Relaxed structures from a DFT study of Al on Ge's site at the coherent twin boundary on (111) in Ge (Fd-3m)

They can include metastable forms, forms that only their symmetry keeps from distorting, and reference structures, such as a clean host or a free molecule. Many lattices were held, and may come from another functional. Learned potentials proposed many of the starting structures, and made any amorphous part.

A periodic cell with the fault and a point defect at one site (1 Al and 239 Ge atoms, charge -1), relaxed in r2SCAN:
240
Lattice="12.0491 -6.9566 0 0 13.9131 0 0 0 32.8123" pbc="T T T"
Ge 10.043 -3.488 0
Ge 0 0 -0.002
Ge 4.007 0.003 0
Ge 2.007 3.468 -0.001
Ge 10.049 3.484 0
Ge 8.042 6.96 0
Ge 2.001 10.441 0
Ge 6.032 -3.483 2.454
Ge 10.058 -3.468 2.464
Al 0 -0.001 2.451
Ge 4.018 -0.02 2.464
Ge 8.033 -0.001 2.453
Ge 1.992 3.489 2.464
Ge 6.017 3.473 2.454
Ge 10.023 3.486 2.464
Ge 8.031 6.936 2.464
Ge 0 6.964 2.454
Ge 4.016 6.956 2.453
Ge 2.026 10.443 2.464
Ge 8.044 -4.644 3.258
Ge 2.003 -1.156 3.262
Ge 6.034 -1.162 3.261
Ge 10.038 -1.151 3.261
Ge 0.001 2.311 3.262
Ge 4.007 2.312 3.258
Ge 8.027 2.311 3.261
Ge 2.012 5.806 3.261
Ge 6.016 5.795 3.261
Ge 10.048 5.8 3.262
Ge 0.001 9.287 3.258
Ge 4.023 9.268 3.261
Ge 8.037 -4.642 5.717
Ge 2.026 -1.171 5.71
Ge 6.025 -1.164 5.72
Ge 10.043 -1.158 5.72
Ge 0 2.338 5.71
Ge 4.011 2.315 5.717
Ge 8.029 2.319 5.72
Ge 2.005 5.799 5.72
Ge 6.023 5.792 5.72
Ge 10.023 5.786 5.71
Ge 0 9.28 5.717
Ge 4.02 9.275 5.72
Ge 10.05 -5.802 6.531
Ge 8.036 -2.32 6.539
Ge 2.001 1.154 6.531
Ge 6.023 1.157 6.539
Ge 10.041 1.162 6.539
Ge 4.014 4.636 6.539
Ge 2.009 8.118 6.539
Ge 6.028 8.113 6.539
Ge 0.001 11.603 6.531
Ge 4.021 -2.322 6.554
Ge 0.001 4.642 6.554
Ge 8.03 4.635 6.554
Ge 10.043 -5.798 9.011
Ge 4.023 -2.322 9.028
Ge 8.036 -2.319 9.019
Ge 2.009 1.159 9.011
Ge 6.024 1.158 9.019
Ge 10.042 1.161 9.019
Ge 0.001 4.644 9.028
Ge 4.016 4.637 9.019
Ge 8.028 4.634 9.028
Ge 2.01 8.117 9.019
Ge 6.027 8.115 9.019
Ge 0.001 11.595 9.011
Ge 8.035 -4.64 9.84
Ge 2.009 -1.16 9.838
Ge 6.028 -1.16 9.846
Ge 10.04 -1.157 9.846
Ge 0 2.319 9.838
Ge 4.014 2.317 9.84
Ge 8.031 2.315 9.846
Ge 2.01 5.799 9.846
Ge 6.022 5.797 9.846
Ge 10.041 5.796 9.838
Ge 0 9.277 9.84
Ge 4.018 9.272 9.846
Ge 8.035 -4.637 12.296
Ge 2.01 -1.159 12.294
Ge 6.028 -1.158 12.3
Ge 10.041 -1.158 12.3
Ge 0.002 2.319 12.294
Ge 4.018 2.319 12.296
Ge 8.034 2.317 12.3
Ge 2.011 5.799 12.3
Ge 6.025 5.799 12.3
Ge 10.043 5.798 12.294
Ge 0.002 9.277 12.296
Ge 4.018 9.274 12.3
Ge 6.026 -3.479 13.116
Ge 10.042 -3.478 13.116
Ge 0.001 0 13.115
Ge 4.017 0 13.116
Ge 8.034 0 13.123
Ge 2.009 3.478 13.116
Ge 6.025 3.478 13.117
Ge 10.042 3.479 13.116
Ge 0.001 6.958 13.116
Ge 4.017 6.957 13.123
Ge 8.034 6.956 13.116
Ge 2.009 10.436 13.116
Ge 6.026 -3.478 15.575
Ge 10.043 -3.478 15.574
Ge 0.001 0.001 15.574
Ge 4.017 0.001 15.574
Ge 8.034 0.001 15.579
Ge 2.009 3.479 15.574
Ge 6.026 3.479 15.575
Ge 10.043 3.479 15.574
Ge 0.001 6.958 15.575
Ge 4.018 6.957 15.579
Ge 8.035 6.957 15.574
Ge 2.009 10.436 15.574
Ge 10.042 -5.797 16.395
Ge 4.017 -2.318 16.395
Ge 8.034 -2.319 16.396
Ge 2.009 1.16 16.395
Ge 6.024 1.16 16.396
Ge 10.042 1.161 16.396
Ge 0.001 4.638 16.395
Ge 4.017 4.637 16.396
Ge 8.034 4.638 16.395
Ge 2.008 8.117 16.396
Ge 6.026 8.117 16.396
Ge 0.001 11.595 16.395
Ge 10.042 -5.796 18.853
Ge 4.017 -2.318 18.853
Ge 8.034 -2.318 18.853
Ge 2.009 1.161 18.854
Ge 6.025 1.161 18.853
Ge 10.042 1.161 18.853
Ge 0.001 4.639 18.853
Ge 4.017 4.638 18.854
Ge 8.034 4.639 18.853
Ge 2.009 8.117 18.853
Ge 6.026 8.117 18.853
Ge 0.001 11.595 18.853
Ge 8.033 -4.637 19.674
Ge 2.008 -1.159 19.673
Ge 6.025 -1.158 19.672
Ge 10.041 -1.159 19.672
Ge 0 2.32 19.673
Ge 4.016 2.319 19.674
Ge 8.033 2.319 19.672
Ge 2.009 5.798 19.672
Ge 6.025 5.798 19.672
Ge 10.041 5.798 19.673
Ge 0 9.277 19.674
Ge 4.016 9.276 19.672
Ge 8.033 -4.636 22.129
Ge 2.009 -1.158 22.129
Ge 6.026 -1.157 22.127
Ge 10.041 -1.158 22.127
Ge 0.001 2.32 22.129
Ge 4.018 2.321 22.129
Ge 8.034 2.32 22.127
Ge 2.01 5.798 22.127
Ge 6.025 5.8 22.127
Ge 10.042 5.799 22.129
Ge 0.001 9.277 22.129
Ge 4.017 9.276 22.127
Ge 6.023 -3.476 22.949
Ge 6.026 3.48 22.949
Ge 0 6.956 22.949
Ge 10.041 -3.477 22.952
Ge 0 0.001 22.953
Ge 4.017 0.001 22.952
Ge 8.033 0.001 22.952
Ge 2.008 3.48 22.952
Ge 10.041 3.479 22.952
Ge 4.016 6.958 22.952
Ge 8.032 6.957 22.952
Ge 2.008 10.436 22.952
Ge 6.021 -3.476 25.427
Ge 10.04 -3.477 25.431
Ge 0 0.001 25.432
Ge 4.016 0.001 25.431
Ge 8.032 0.001 25.432
Ge 2.008 3.479 25.431
Ge 6.027 3.481 25.427
Ge 10.041 3.479 25.43
Ge 0 6.954 25.427
Ge 4.016 6.957 25.432
Ge 8.032 6.958 25.43
Ge 2.007 10.435 25.431
Ge 8.029 -4.634 26.248
Ge 4.021 2.323 26.248
Ge 0 9.272 26.248
Ge 2.01 -1.159 26.255
Ge 6.025 -1.158 26.256
Ge 10.041 -1.159 26.256
Ge 0.001 2.321 26.255
Ge 8.034 2.32 26.256
Ge 2.009 5.798 26.256
Ge 6.025 5.799 26.256
Ge 10.041 5.798 26.255
Ge 4.016 9.277 26.256
Ge 8.027 -4.635 28.702
Ge 2.006 -1.159 28.711
Ge 6.023 -1.159 28.713
Ge 10.04 -1.161 28.713
Ge -0.001 2.317 28.711
Ge 4.02 2.321 28.702
Ge 8.033 2.319 28.713
Ge 2.007 5.796 28.713
Ge 6.025 5.798 28.713
Ge 10.042 5.798 28.711
Ge -0.001 9.27 28.702
Ge 4.014 9.276 28.713
Ge 10.031 -5.791 29.522
Ge 4.015 -2.317 29.533
Ge 8.031 -2.319 29.531
Ge 2.017 1.165 29.522
Ge 6.024 1.161 29.531
Ge 10.042 1.159 29.531
Ge 0 4.636 29.533
Ge 4.017 4.637 29.531
Ge 8.034 4.639 29.533
Ge 2.007 8.116 29.531
Ge 6.024 8.118 29.531
Ge 0 11.584 29.522
Ge 10.055 -5.806 31.974
Ge 4.013 -2.317 31.993
Ge 8.037 -2.323 31.991
Ge 1.993 1.15 31.973
Ge 6.018 1.156 31.992
Ge 10.041 1.165 31.992
Ge -0.001 4.633 31.993
Ge 4.011 4.634 31.992
Ge 8.035 4.639 31.993
Ge 2.007 8.122 31.992
Ge 6.03 8.113 31.992
Ge -0.001 11.61 31.974
Ge 6.024 -3.478 32.806
Ge 8.033 0 32.804
Ge 6.025 3.478 32.806
Ge 0 6.956 32.806
Ge 4.016 6.956 32.804

A periodic cell with the fault and a point defect at one site (1 Al and 239 Ge atoms, charge -1), relaxed in r2SCAN:
240
Lattice="12.0491 -6.9566 0 0 13.9131 0 0 0 32.8123" pbc="T T T"
Ge 6.026 -3.479 2.445
Ge 10.049 -3.485 2.439
Ge 0 0 2.441
Ge 4.008 -0.004 2.438
Ge 8.033 0 2.447
Ge 2.001 3.472 2.439
Ge 6.025 3.478 2.445
Ge 10.043 3.488 2.439
Ge 0 6.957 2.445
Ge 4.017 6.957 2.447
Ge 8.042 6.953 2.439
Ge 2.007 10.444 2.439
Ge 8.037 -4.639 3.257
Ge 1.995 -1.151 3.277
Ge 6.02 -1.157 3.259
Ge 10.043 -1.165 3.259
Ge 0.001 2.302 3.277
Ge 4.014 2.317 3.257
Ge 8.039 2.323 3.259
Ge 2.009 5.792 3.259
Ge 6.031 5.8 3.259
Ge 10.057 5.806 3.276
Ge 0.001 9.279 3.257
Ge 4.013 9.279 3.259
Ge 8.035 -4.639 5.715
Ge 2.018 -1.166 5.725
Ge 6.025 -1.162 5.717
Ge 10.042 -1.16 5.717
Ge 0 2.33 5.725
Ge 4.015 2.317 5.715
Ge 8.032 2.319 5.717
Ge 2.007 5.797 5.717
Ge 6.025 5.795 5.717
Ge 10.031 5.791 5.725
Ge 0 9.277 5.715
Ge 4.018 9.276 5.717
Ge 10.044 -5.798 6.54
Ge 8.035 -2.32 6.539
Ge 2.007 1.158 6.54
Ge 6.025 1.158 6.539
Ge 10.042 1.16 6.539
Ge 4.016 4.637 6.539
Ge 2.01 8.117 6.539
Ge 6.027 8.115 6.539
Ge 0.001 11.596 6.54
Ge 4.022 -2.322 6.551
Ge 0.001 4.643 6.55
Ge 8.029 4.635 6.55
Ge 10.041 -5.797 9.019
Ge 4.021 -2.321 9.027
Ge 8.034 -2.319 9.019
Ge 2.01 1.16 9.019
Ge 6.026 1.158 9.019
Ge 10.042 1.159 9.019
Ge 0.001 4.642 9.026
Ge 4.017 4.637 9.019
Ge 8.03 4.635 9.027
Ge 2.01 8.116 9.019
Ge 6.026 8.115 9.019
Ge 0.001 11.593 9.019
Ge 8.033 -4.639 9.844
Ge 2.009 -1.16 9.843
Ge 6.027 -1.16 9.846
Ge 10.04 -1.159 9.846
Ge 0 2.318 9.842
Ge 4.017 2.318 9.843
Ge 8.033 2.316 9.846
Ge 2.01 5.798 9.846
Ge 6.023 5.797 9.846
Ge 10.041 5.796 9.843
Ge 0 9.274 9.843
Ge 4.017 9.272 9.846
Ge 8.033 -4.638 12.299
Ge 2.009 -1.159 12.298
Ge 6.027 -1.159 12.301
Ge 10.041 -1.159 12.301
Ge 0.001 2.319 12.298
Ge 4.018 2.319 12.299
Ge 8.034 2.317 12.301
Ge 2.011 5.798 12.301
Ge 6.025 5.798 12.301
Ge 10.042 5.797 12.298
Ge 0.001 9.275 12.299
Ge 4.017 9.274 12.301
Ge 6.025 -3.479 13.119
Ge 10.041 -3.479 13.118
Ge 0 0 13.118
Ge 4.017 0 13.118
Ge 8.033 0 13.122
Ge 2.009 3.478 13.118
Ge 6.025 3.478 13.119
Ge 10.041 3.478 13.118
Ge 0 6.956 13.119
Ge 4.017 6.956 13.122
Ge 8.033 6.956 13.119
Ge 2.009 10.434 13.118
Ge 6.025 -3.478 15.577
Ge 10.041 -3.478 15.577
Ge 0.001 0 15.577
Ge 4.017 0 15.577
Ge 8.033 0 15.58
Ge 2.009 3.478 15.576
Ge 6.025 3.478 15.577
Ge 10.042 3.478 15.577
Ge 0.001 6.956 15.577
Ge 4.017 6.957 15.58
Ge 8.033 6.957 15.577
Ge 2.009 10.435 15.577
Ge 10.041 -5.797 16.397
Ge 4.016 -2.319 16.397
Ge 8.033 -2.32 16.397
Ge 2.008 1.159 16.397
Ge 6.024 1.159 16.397
Ge 10.041 1.159 16.397
Ge 0 4.637 16.397
Ge 4.016 4.637 16.397
Ge 8.033 4.637 16.397
Ge 2.008 8.116 16.397
Ge 6.025 8.116 16.397
Ge 0 11.594 16.397
Ge 10.041 -5.797 18.855
Ge 4.016 -2.318 18.856
Ge 8.033 -2.319 18.855
Ge 2.008 1.16 18.855
Ge 6.024 1.16 18.855
Ge 10.042 1.16 18.855
Ge 0 4.637 18.855
Ge 4.017 4.637 18.855
Ge 8.033 4.638 18.856
Ge 2.008 8.116 18.855
Ge 6.025 8.117 18.855
Ge 0 11.594 18.855
Ge 8.032 -4.638 19.676
Ge 2.007 -1.159 19.675
Ge 6.024 -1.159 19.674
Ge 10.04 -1.16 19.674
Ge 0 2.318 19.675
Ge 4.016 2.319 19.676
Ge 8.033 2.318 19.674
Ge 2.008 5.797 19.674
Ge 6.024 5.798 19.674
Ge 10.041 5.797 19.675
Ge -0.001 9.275 19.676
Ge 4.015 9.275 19.674
Ge 8.033 -4.637 22.131
Ge 2.008 -1.158 22.13
Ge 6.025 -1.157 22.129
Ge 10.04 -1.16 22.128
Ge 0 2.319 22.131
Ge 4.017 2.32 22.131
Ge 8.034 2.319 22.129
Ge 2.009 5.797 22.129
Ge 6.025 5.799 22.129
Ge 10.042 5.798 22.131
Ge 0 9.276 22.131
Ge 4.015 9.276 22.129
Ge 6.022 -3.477 22.95
Ge 6.026 3.48 22.949
Ge -0.001 6.954 22.949
Ge 10.041 -3.478 22.954
Ge 0 0 22.957
Ge 4.016 0 22.954
Ge 8.032 0 22.954
Ge 2.007 3.479 22.954
Ge 10.04 3.479 22.954
Ge 4.016 6.957 22.954
Ge 8.033 6.957 22.954
Ge 2.008 10.436 22.954
Ge 6.019 -3.475 25.427
Ge 10.041 -3.48 25.433
Ge -0.001 0 25.436
Ge 4.014 0.001 25.433
Ge 8.032 0 25.434
Ge 2.007 3.477 25.433
Ge 6.028 3.482 25.427
Ge 10.041 3.48 25.433
Ge -0.001 6.952 25.427
Ge 4.016 6.957 25.434
Ge 8.034 6.957 25.433
Ge 2.006 10.437 25.433
Ge 8.027 -4.633 26.247
Ge 4.023 2.324 26.247
Ge 0 9.269 26.247
Ge 2.008 -1.158 26.263
Ge 6.023 -1.157 26.256
Ge 10.041 -1.16 26.256
Ge 0 2.319 26.263
Ge 8.035 2.321 26.256
Ge 2.008 5.796 26.256
Ge 6.026 5.799 26.256
Ge 10.041 5.798 26.263
Ge 4.015 9.277 26.256
Ge 8.028 -4.636 28.699
Ge 1.999 -1.155 28.72
Ge 6.021 -1.158 28.713
Ge 10.04 -1.162 28.713
Ge -0.001 2.309 28.72
Ge 4.019 2.321 28.698
Ge 8.034 2.32 28.713
Ge 2.007 5.794 28.713
Ge 6.026 5.798 28.713
Ge 10.048 5.802 28.72
Ge -0.001 9.272 28.698
Ge 4.013 9.277 28.713
Ge 10.023 -5.787 29.538
Ge 4.011 -2.315 29.532
Ge 8.029 -2.319 29.528
Ge 2.025 1.17 29.538
Ge 6.025 1.163 29.528
Ge 10.043 1.158 29.528
Ge 0 4.632 29.532
Ge 4.019 4.637 29.528
Ge 8.038 4.641 29.531
Ge 2.005 8.114 29.528
Ge 6.023 8.12 29.528
Ge -0.001 11.575 29.538
Ge 10.047 -5.802 31.987
Ge 4.005 -2.312 31.993
Ge 8.026 -2.311 31.99
Ge 10.037 1.15 31.989
Ge 2.002 1.155 31.988
Ge 6.034 1.161 31.99
Ge 0 4.625 31.993
Ge 4.022 4.646 31.99
Ge 8.043 4.644 31.993
Ge 2.011 8.107 31.99
Ge 6.014 8.118 31.989
Ge 0 11.602 31.988
Ge 6.017 -3.474 32.796
Ge 10.023 -3.487 32.786
Al 0 0 32.801
Ge 4.018 0.02 32.786
Ge 8.033 0 32.799
Ge 2.027 3.47 32.787
Ge 6.032 3.483 32.796
Ge 10.058 3.467 32.786
Ge 0 6.948 32.796
Ge 4.017 6.957 32.799
Ge 8.031 6.977 32.786
Ge 1.992 10.424 32.786
